Relaxed structures from a DFT study of these cases:
- the reaction SiMe2(NMe2)2 → SiMe2(NMe2)* + NMe2* (with further changes of bonds; SiMe2(NMe2)2 = bis(dimethylamino)dimethylsilane) on Cu2O(100) with 5.6 bridging OH per nm² (a model of copper's native oxide)
- the reaction O-H* + SiMe2(NMe2)2 → O-SiMe2(NMe2)* + HNMe2 (SiMe2(NMe2)2 = bis(dimethylamino)dimethylsilane) on Cu2O(100) with 5.6 bridging OH per nm² (a model of copper's native oxide)
- bis(dimethylamino)dimethylsilane adsorbed on Cu2O(100) with 5.6 bridging OH per nm² (a model of copper's native oxide)

They can include metastable forms and reference structures, such as a clean host or a free molecule. Learned potentials proposed many of the starting structures, and made any amorphous part.

A slab (Cu64H16O40), relaxed in r2SCAN+rVV10 with the first 56 atoms held:
120
Lattice="11.9648 0 0 0 11.9648 0 0 0 30" pbc="T T F"
H 2.984 0.804 6.008
H 8.967 0.816 6.012
H 5.975 3.802 6.002
H 11.955 3.81 6.005
H 2.991 6.791 6.003
H 8.97 6.787 6
H -0.001 9.783 6.015
H 5.982 9.79 6.003
O 5.976 2.989 6.521
O 11.957 2.994 6.521
O 2.989 5.976 6.522
O 8.971 5.975 6.521
O 5.98 8.975 6.521
O 11.962 8.967 6.53
O 2.984 11.954 6.526
O 8.966 11.963 6.525
Cu 1.565 0.014 7.71
Cu 4.402 0.014 7.711
Cu 7.549 0.019 7.712
Cu 10.384 0.017 7.71
Cu 1.411 3.013 7.706
Cu 4.558 3.011 7.706
Cu 7.394 3.013 7.707
Cu 10.54 3.014 7.707
Cu 1.57 6.001 7.706
Cu 4.406 5.999 7.708
Cu 7.552 5.999 7.706
Cu 10.388 6.001 7.708
Cu 1.416 8.988 7.714
Cu 4.563 8.997 7.706
Cu 7.397 8.995 7.708
Cu 10.542 8.988 7.713
O 5.975 0.001 8.656
O 2.984 2.988 8.651
O 8.967 2.99 8.653
O 5.98 5.982 8.652
O 11.962 5.983 8.652
O 2.992 8.972 8.655
O 8.968 8.971 8.656
O 11.957 11.963 8.655
Cu 2.983 1.487 9.714
Cu 5.978 1.505 9.71
Cu 8.969 1.488 9.714
Cu 11.958 1.503 9.708
Cu 2.985 4.491 9.708
Cu 5.98 4.481 9.716
Cu 8.97 4.493 9.71
Cu 11.96 4.482 9.714
Cu 2.989 7.469 9.715
Cu 5.978 7.486 9.708
Cu 8.969 7.469 9.718
Cu 11.961 7.485 9.71
Cu 2.986 10.476 9.71
Cu 5.977 10.464 9.718
Cu 8.969 10.476 9.71
Cu 11.958 10.46 9.715
O 5.984 2.99 10.792
O 11.963 2.99 10.787
O 2.983 5.977 10.79
O 8.97 5.977 10.793
O 0 8.97 10.791
O 5.981 8.971 10.791
O 2.991 11.962 10.789
O 8.97 11.962 10.79
Cu 1.491 2.99 11.862
Cu 4.495 2.987 11.868
Cu 7.481 2.979 11.86
Cu 10.478 2.986 11.868
Cu 1.495 5.974 11.871
Cu 4.476 5.975 11.863
Cu 7.472 5.978 11.858
Cu 10.459 5.978 11.871
Cu 1.493 8.966 11.865
Cu 4.494 8.97 11.871
Cu 7.477 8.973 11.861
Cu 10.478 8.967 11.871
Cu 1.503 11.959 11.864
Cu 4.484 11.957 11.862
Cu 7.482 11.96 11.869
Cu 10.464 11.962 11.861
O 2.993 2.986 12.925
O 8.979 2.978 12.929
O 5.975 5.98 12.93
O 11.959 5.975 12.932
O 2.993 8.967 12.929
O 8.977 8.977 12.927
O 0.003 11.958 12.921
O 5.981 11.958 12.929
Cu 3.008 1.414 13.874
Cu 9.002 1.406 13.877
Cu 0.021 1.561 13.874
Cu 5.999 1.572 13.867
Cu -0.001 4.404 13.878
Cu 6.024 4.409 13.881
Cu 3.01 4.559 13.871
Cu 8.977 4.553 13.872
Cu 3.007 7.393 13.875
Cu 8.984 7.402 13.87
Cu 0.003 7.547 13.879
Cu 6.018 7.551 13.882
Cu 0.015 10.392 13.874
Cu 6.004 10.383 13.87
Cu 3.011 10.54 13.876
Cu 9.001 10.547 13.878
O 9.012 5.979 15.046
O 6.011 2.985 15.062
O 11.929 2.978 15.052
O 3.006 5.975 15.058
O 6.006 8.97 15.068
O 11.932 8.973 15.052
O 2.988 11.96 15.058
O 8.973 11.959 15.069
H 0.753 2.991 15.607
H 6.84 2.952 15.555
H 3.833 5.975 15.557
H 8.201 5.984 15.569
H 0.759 8.967 15.603
H 6.833 8.995 15.565
H 3.796 11.961 15.585
H 9.783 11.961 15.594

A slab (C4Cu64H27NO40Si), relaxed in r2SCAN+rVV10 with the first 56 atoms held:
137
Lattice="11.9648 0 0 0 11.9648 0 0 0 30" pbc="T T F"
H 2.984 0.804 6.008
H 8.967 0.816 6.012
H 5.975 3.802 6.002
H 11.955 3.81 6.005
H 2.991 6.791 6.003
H 8.97 6.787 6
H 5.982 9.79 6.003
H 11.963 9.783 6.015
O 5.976 2.989 6.521
O 11.957 2.994 6.521
O 2.989 5.976 6.522
O 8.971 5.975 6.521
O 5.98 8.975 6.521
O 11.962 8.967 6.53
O 2.984 11.954 6.526
O 8.966 11.963 6.525
Cu 1.565 0.014 7.71
Cu 4.402 0.014 7.711
Cu 7.549 0.019 7.712
Cu 10.384 0.017 7.71
Cu 1.411 3.013 7.706
Cu 4.558 3.011 7.706
Cu 7.394 3.013 7.707
Cu 10.54 3.014 7.707
Cu 1.57 6.001 7.707
Cu 4.406 5.999 7.709
Cu 7.552 5.999 7.706
Cu 10.388 6.001 7.708
Cu 1.416 8.988 7.714
Cu 4.563 8.997 7.707
Cu 7.397 8.995 7.708
Cu 10.542 8.988 7.713
O 5.975 0.001 8.656
O 2.984 2.989 8.651
O 8.967 2.991 8.653
O 5.98 5.982 8.652
O 11.962 5.983 8.652
O 2.992 8.972 8.655
O 8.968 8.971 8.656
O 11.957 11.963 8.655
Cu 2.983 1.487 9.713
Cu 5.978 1.505 9.71
Cu 8.969 1.488 9.714
Cu 11.959 1.503 9.708
Cu 2.985 4.491 9.708
Cu 5.98 4.481 9.716
Cu 8.97 4.493 9.71
Cu 11.96 4.482 9.714
Cu 2.989 7.469 9.715
Cu 5.978 7.486 9.708
Cu 8.969 7.469 9.718
Cu 11.961 7.485 9.71
Cu 2.986 10.476 9.71
Cu 5.977 10.463 9.717
Cu 8.969 10.476 9.71
Cu 11.958 10.46 9.715
O 6 2.991 10.792
O 11.951 2.989 10.79
O 3.002 5.978 10.788
O 8.96 5.977 10.793
O 5.939 8.97 10.791
O 11.961 8.97 10.792
O 3.007 11.962 10.787
O 8.979 11.962 10.79
Cu 7.441 8.952 11.846
Cu 10.451 8.953 11.839
Cu 1.522 0.014 11.865
Cu 10.478 0.014 11.855
Cu 1.487 3.003 11.852
Cu 4.506 3.012 11.861
Cu 7.486 2.968 11.877
Cu 10.47 2.973 11.881
Cu 10.463 5.947 11.853
Cu 1.512 5.966 11.861
Cu 4.484 5.986 11.877
Cu 7.477 5.975 11.881
Cu 1.475 8.973 11.882
Cu 4.458 8.967 11.883
Cu 4.5 11.963 11.861
Cu 7.493 11.954 11.872
O 0.02 0.04 12.914
O 5.995 -0.001 12.933
O 2.995 3.043 12.905
O 0.006 5.931 12.909
O 5.98 5.987 12.947
O 8.947 8.927 12.894
O 8.977 2.947 12.955
O 2.964 8.973 12.957
Cu 3.059 1.472 13.848
Cu 9.007 7.356 13.849
Cu 11.897 7.513 13.832
Cu 11.877 10.414 13.818
Cu 8.966 10.521 13.816
Cu 9.06 1.384 13.917
Cu 0.028 1.588 13.9
Cu 6.009 1.575 13.875
Cu 0.031 4.383 13.894
Cu 6.015 4.411 13.886
Cu 8.999 4.531 13.881
Cu 2.984 4.594 13.887
Cu 2.971 7.402 13.906
Cu 6.003 7.557 13.895
Cu 6.014 10.39 13.881
Cu 3.052 10.568 13.861
O 11.786 8.966 14.95
O 3.078 0.048 15.02
O 0.013 2.989 15.108
O 6.001 2.99 15.067
O 2.934 5.99 15.101
O 9.026 5.954 15.063
O 5.988 8.978 15.077
O 9.005 11.902 15.051
H 3.904 0.047 15.519
H 9.878 5.935 15.518
H 0.835 2.993 15.615
H 6.823 2.988 15.572
H 3.748 5.988 15.621
H 6.806 8.98 15.59
H 9.802 11.742 15.583
H 9.14 8.781 16.272
Si 11.873 9.106 16.587
H 2.334 9.274 16.722
H 1.642 10.888 16.676
H 0.483 6.707 16.802
H 8.448 10.254 16.971
H 10.726 6.964 17.147
C 9.226 9.494 17.101
C 1.51 9.889 17.098
N 10.544 10.114 17.091
C 11.729 7.378 17.282
H 9.024 8.952 18.038
H 11.653 11.591 18.093
H 9.907 11.857 18.074
H 1.612 9.951 18.185
C 10.687 11.092 18.16
H 11.933 7.37 18.356
H 10.596 10.645 19.162

A slab (C4Cu64H27NO40Si), relaxed in r2SCAN+rVV10 with the first 56 atoms held:
137
Lattice="11.9648 0 0 0 11.9648 0 0 0 30" pbc="T T F"
H 2.984 0.804 6.008
H 8.967 0.816 6.012
H 5.975 3.802 6.002
H 11.955 3.81 6.005
H 2.991 6.791 6.003
H 8.97 6.787 6
H -0.001 9.783 6.015
H 5.982 9.79 6.003
O 5.976 2.989 6.521
O 11.957 2.994 6.521
O 2.989 5.976 6.522
O 8.971 5.975 6.521
O 5.98 8.975 6.521
O 11.962 8.967 6.53
O 2.984 11.954 6.526
O 8.966 11.963 6.525
Cu 1.565 0.014 7.71
Cu 4.402 0.014 7.711
Cu 7.549 0.019 7.712
Cu 10.384 0.017 7.71
Cu 1.411 3.013 7.706
Cu 4.558 3.011 7.706
Cu 7.394 3.013 7.707
Cu 10.54 3.014 7.707
Cu 1.57 6.001 7.706
Cu 4.406 5.999 7.708
Cu 7.552 5.999 7.706
Cu 10.388 6.001 7.708
Cu 1.416 8.988 7.714
Cu 4.563 8.997 7.706
Cu 7.397 8.995 7.708
Cu 10.542 8.988 7.713
O 5.975 0.001 8.656
O 2.984 2.988 8.651
O 8.967 2.99 8.653
O 5.98 5.982 8.652
O 11.962 5.983 8.652
O 2.992 8.972 8.655
O 8.968 8.971 8.656
O 11.957 11.963 8.655
Cu 2.983 1.487 9.714
Cu 5.978 1.505 9.71
Cu 8.969 1.488 9.714
Cu 11.958 1.503 9.708
Cu 2.985 4.491 9.708
Cu 5.98 4.481 9.716
Cu 8.97 4.493 9.71
Cu 11.96 4.482 9.714
Cu 2.989 7.469 9.715
Cu 5.978 7.486 9.708
Cu 8.969 7.469 9.718
Cu 11.961 7.485 9.71
Cu 2.986 10.476 9.71
Cu 5.977 10.464 9.717
Cu 8.969 10.476 9.71
Cu 11.958 10.46 9.715
O 6.019 2.99 10.796
O 11.941 2.993 10.791
O 2.977 5.978 10.79
O 8.972 5.975 10.794
O 0.004 8.971 10.79
O 5.927 8.971 10.789
O 3.032 11.961 10.786
O 8.957 11.96 10.789
Cu 1.537 0.042 11.844
Cu 10.47 0.034 11.831
Cu 1.486 3.007 11.845
Cu 7.432 8.948 11.839
Cu 10.454 8.96 11.829
Cu 7.498 2.946 11.897
Cu 4.517 2.999 11.858
Cu 10.468 2.968 11.896
Cu 1.494 5.983 11.877
Cu 4.471 5.971 11.861
Cu 7.476 5.96 11.861
Cu 10.462 5.964 11.872
Cu 1.479 8.982 11.883
Cu 4.451 8.967 11.886
Cu 7.485 11.948 11.886
Cu 4.512 11.962 11.875
O 0.022 0.107 12.869
O 2.999 3.013 12.894
O 5.974 5.962 12.92
O 11.96 5.99 12.941
O 8.945 8.916 12.875
O 8.986 2.901 12.987
O 2.961 8.976 12.966
O 5.995 11.959 12.961
Cu 8.942 7.355 13.845
Cu 8.968 10.48 13.838
Cu 11.918 10.469 13.753
Cu 9.098 1.332 13.948
Cu 3.042 1.449 13.856
Cu 6.001 1.571 13.897
Cu 0.041 1.651 13.867
Cu 0.038 4.434 13.908
Cu 6.006 4.394 13.876
Cu 8.962 4.5 13.887
Cu 3.003 4.57 13.87
Cu 2.992 7.396 13.899
Cu 5.981 7.533 13.871
Cu 11.902 7.578 13.856
Cu 5.999 10.373 13.887
Cu 3.027 10.569 13.875
O 11.806 9.063 14.933
O 8.886 5.943 15.04
O 3.054 0.037 15.052
O 0.054 3.029 15.107
O 5.987 2.99 15.081
O 2.976 5.97 15.079
O 5.962 8.946 15.064
O 9.063 11.843 15.074
H 3.893 0.038 15.531
H 0.898 3.029 15.577
H 6.81 2.993 15.586
H 3.796 5.969 15.588
H 9.672 5.954 15.6
H 6.78 8.941 15.577
H 9.873 11.637 15.588
H 0.859 11.874 16.206
Si 11.8 9.263 16.563
H 2.23 9.87 16.684
H 11.533 0.943 16.83
H 9.715 7.947 16.887
H 1.991 8.14 16.922
N 11.127 10.84 16.935
C 0.101 11.963 16.988
H 11.176 6.961 17.065
C 1.59 9.128 17.168
C 10.727 7.931 17.302
H 9.359 10.178 17.873
H 9.6 11.923 17.887
H 0.62 0.058 17.956
C 10.111 10.96 17.978
H 1.668 9.268 18.25
H 10.653 7.998 18.389
H 10.537 10.901 18.991

A slab (Cu64H16O40), relaxed in r2SCAN+rVV10 with the first 56 atoms held:
120
Lattice="11.9648 0 0 0 11.9648 0 0 0 30" pbc="T T F"
H 2.984 0.804 6.008
H 8.967 0.816 6.012
H 5.975 3.802 6.002
H 11.955 3.81 6.005
H 2.991 6.791 6.003
H 8.97 6.787 6
H -0.001 9.783 6.015
H 5.982 9.79 6.003
O 5.976 2.989 6.521
O 11.957 2.994 6.521
O 2.989 5.976 6.522
O 8.971 5.975 6.521
O 5.98 8.975 6.521
O 11.962 8.967 6.53
O 2.984 11.954 6.526
O 8.966 11.963 6.525
Cu 1.565 0.014 7.71
Cu 4.402 0.014 7.711
Cu 7.549 0.019 7.712
Cu 10.384 0.017 7.71
Cu 1.411 3.013 7.706
Cu 4.558 3.011 7.706
Cu 7.394 3.013 7.707
Cu 10.54 3.014 7.707
Cu 1.57 6.001 7.706
Cu 4.406 5.999 7.708
Cu 7.552 5.999 7.706
Cu 10.388 6.001 7.708
Cu 1.416 8.988 7.714
Cu 4.563 8.997 7.706
Cu 7.397 8.995 7.708
Cu 10.542 8.988 7.713
O 5.975 0.001 8.656
O 2.984 2.988 8.651
O 8.967 2.99 8.653
O 5.98 5.982 8.652
O 11.962 5.983 8.652
O 2.992 8.972 8.655
O 8.968 8.971 8.656
O 11.957 11.963 8.655
Cu 2.983 1.487 9.714
Cu 5.978 1.505 9.71
Cu 8.969 1.488 9.714
Cu 11.958 1.503 9.708
Cu 2.985 4.491 9.708
Cu 5.98 4.481 9.716
Cu 8.97 4.493 9.71
Cu 11.96 4.482 9.714
Cu 2.989 7.469 9.715
Cu 5.978 7.486 9.708
Cu 8.969 7.469 9.718
Cu 11.961 7.485 9.71
Cu 2.986 10.476 9.71
Cu 5.977 10.464 9.718
Cu 8.969 10.476 9.71
Cu 11.958 10.46 9.715
O 5.981 2.99 10.789
O 11.96 2.99 10.788
O 2.992 5.977 10.788
O 8.974 5.978 10.793
O 5.967 8.971 10.792
O 11.957 8.97 10.793
O 2.989 11.962 10.79
O 8.972 11.962 10.791
Cu 10.468 -0.001 11.86
Cu 1.49 2.985 11.858
Cu 4.493 2.986 11.864
Cu 7.473 2.986 11.861
Cu 10.473 2.986 11.867
Cu 1.506 5.977 11.867
Cu 4.483 5.978 11.864
Cu 7.485 5.976 11.87
Cu 10.471 5.972 11.861
Cu 1.48 8.967 11.873
Cu 4.476 8.967 11.87
Cu 7.457 8.967 11.868
Cu 10.46 8.967 11.863
Cu 1.503 11.959 11.869
Cu 4.481 11.957 11.865
Cu 7.484 11.959 11.869
O 0.002 0 12.927
O 2.991 2.983 12.92
O 8.971 2.984 12.926
O 0.006 5.972 12.927
O 5.984 5.978 12.928
O 2.978 8.966 12.935
O 8.959 8.967 12.931
O 5.983 11.958 12.928
Cu 3.001 1.417 13.873
Cu 8.981 1.408 13.867
Cu 0.014 1.572 13.875
Cu 5.998 1.566 13.874
Cu 0.015 4.4 13.875
Cu 5.998 4.405 13.874
Cu 3.004 4.551 13.872
Cu 8.983 4.561 13.867
Cu 2.99 7.393 13.88
Cu 9.002 7.394 13.88
Cu 11.942 7.545 13.873
Cu 5.982 7.551 13.875
Cu 5.983 10.386 13.875
Cu 11.94 10.392 13.873
Cu 2.986 10.539 13.88
Cu 9 10.54 13.88
O 11.961 8.968 15.05
O 2.948 0.001 15.053
O 5.97 2.985 15.057
O 11.939 2.986 15.065
O 2.954 5.967 15.053
O 8.984 5.973 15.064
O 5.946 8.968 15.059
O 8.981 11.961 15.064
H 9.807 0.027 15.564
H 0.781 2.986 15.595
H 6.778 2.985 15.586
H 9.81 5.942 15.564
H 3.746 5.973 15.603
H 6.75 8.968 15.593
H 11.152 8.967 15.575
H 3.739 11.959 15.605

A slab (C6Cu64H34N2O40Si), relaxed in r2SCAN+rVV10 with the first 56 atoms held:
147
Lattice="11.9648 0 0 0 11.9648 0 0 0 30" pbc="T T F"
H 2.984 0.804 6.008
H 8.967 0.816 6.012
H 5.975 3.802 6.002
H 11.955 3.81 6.005
H 2.991 6.791 6.003
H 8.97 6.787 6
H -0.001 9.783 6.015
H 5.982 9.79 6.003
O 5.976 2.989 6.521
O 11.957 2.994 6.521
O 2.989 5.976 6.522
O 8.971 5.975 6.521
O 5.98 8.975 6.521
O 11.962 8.967 6.53
O 2.984 11.954 6.526
O 8.966 11.963 6.525
Cu 1.565 0.014 7.71
Cu 4.402 0.014 7.711
Cu 7.549 0.019 7.712
Cu 10.384 0.017 7.71
Cu 1.411 3.013 7.706
Cu 4.558 3.011 7.706
Cu 7.394 3.013 7.707
Cu 10.54 3.014 7.707
Cu 1.57 6.001 7.706
Cu 4.406 5.999 7.708
Cu 7.552 5.999 7.706
Cu 10.388 6.001 7.708
Cu 1.416 8.988 7.714
Cu 4.563 8.997 7.706
Cu 7.397 8.995 7.708
Cu 10.542 8.988 7.713
O 5.975 0.001 8.656
O 2.984 2.988 8.651
O 8.967 2.99 8.653
O 5.98 5.982 8.652
O 11.962 5.983 8.652
O 2.992 8.972 8.655
O 8.968 8.971 8.656
O 11.957 11.963 8.655
Cu 2.983 1.487 9.714
Cu 5.978 1.505 9.71
Cu 8.969 1.488 9.714
Cu 11.958 1.503 9.708
Cu 2.985 4.491 9.708
Cu 5.98 4.481 9.716
Cu 8.97 4.493 9.71
Cu 11.96 4.482 9.714
Cu 2.989 7.469 9.715
Cu 5.978 7.486 9.708
Cu 8.969 7.469 9.718
Cu 11.961 7.485 9.71
Cu 2.986 10.476 9.71
Cu 5.977 10.464 9.718
Cu 8.969 10.476 9.71
Cu 11.958 10.46 9.715
O 3.03 0 10.787
O 0.012 2.991 10.776
O 6.007 2.989 10.794
O 2.889 5.977 10.785
O 8.999 5.974 10.794
O 5.981 8.973 10.795
O 11.937 8.971 10.807
O 8.972 11.961 10.787
Cu 1.509 2.993 11.834
Cu 4.415 5.976 11.807
Cu 7.457 5.965 11.8
Cu 10.426 8.941 11.849
Cu 1.492 8.993 11.831
Cu 4.466 8.98 11.842
Cu 1.531 11.921 11.847
Cu 4.525 0.014 11.86
Cu 7.515 2.946 11.854
Cu 4.508 3.007 11.859
Cu 10.507 2.965 11.866
Cu 10.458 6.02 11.92
Cu 1.451 6.082 11.939
Cu 7.473 8.95 11.875
Cu 10.45 11.875 11.872
Cu 7.496 11.956 11.876
O 5.935 5.964 12.835
O 9.021 2.891 12.925
O 2.995 3.015 12.907
O 2.967 9.006 12.914
O 0.013 11.859 12.879
O 6.009 0.024 12.955
O 11.929 6.11 13.025
O 8.966 8.915 12.956
Cu 0.093 1.506 13.773
Cu 5.94 4.406 13.823
Cu 0.08 4.458 13.83
Cu 8.73 4.454 13.836
Cu 8.715 7.301 13.844
Cu 3.103 7.39 13.795
Cu 5.897 7.535 13.807
Cu 3.122 10.622 13.806
Cu 8.979 1.333 13.894
Cu 3.117 1.456 13.861
Cu 6.015 1.605 13.893
Cu 3.032 4.592 13.853
Cu 5.934 10.392 13.864
Cu 8.909 10.489 13.893
Cu 0.47 10.796 14.297
Cu 11.326 7.131 14.427
O 0.15 2.957 14.918
O 8.32 5.852 14.939
O 3.068 6.009 15.041
O 5.76 8.951 15.006
O 3.262 0.051 15.055
O 5.949 3.026 15.076
O 8.954 11.892 15.105
H 4.16 0.064 15.414
H 0.997 2.956 15.383
H 3.908 5.992 15.517
H 6.785 3.101 15.554
H 6.498 8.925 15.629
H 8.111 11.92 15.575
H 8.909 5.831 15.749
H 1.893 8.4 15.77
O 10.852 8.006 15.951
N 0.658 10.08 16.044
H 11.824 9.419 16.103
H 2.75 9.871 16.284
C 1.841 9.283 16.409
H 11.695 5.489 16.635
H 7.63 7.768 16.596
H 8.367 9.386 16.748
H 11.47 11.684 16.781
H 10.699 4.054 16.874
H 1.266 11.921 16.863
C 0.459 11.198 16.99
C 8.283 8.396 17.211
C 10.929 5.045 17.277
N 9.733 5.884 17.289
Si 9.99 7.625 17.254
H 1.763 8.955 17.452
H 8.447 4.319 17.839
H 0.467 10.832 18.023
H 7.811 5.939 18.142
C 8.715 5.329 18.169
H 7.824 8.515 18.195
H 11.351 4.918 18.286
H 11.906 7.787 18.828
C 10.887 8.179 18.8
H 10.945 9.268 18.864
H 9.055 5.255 19.213
H 10.37 7.83 19.699
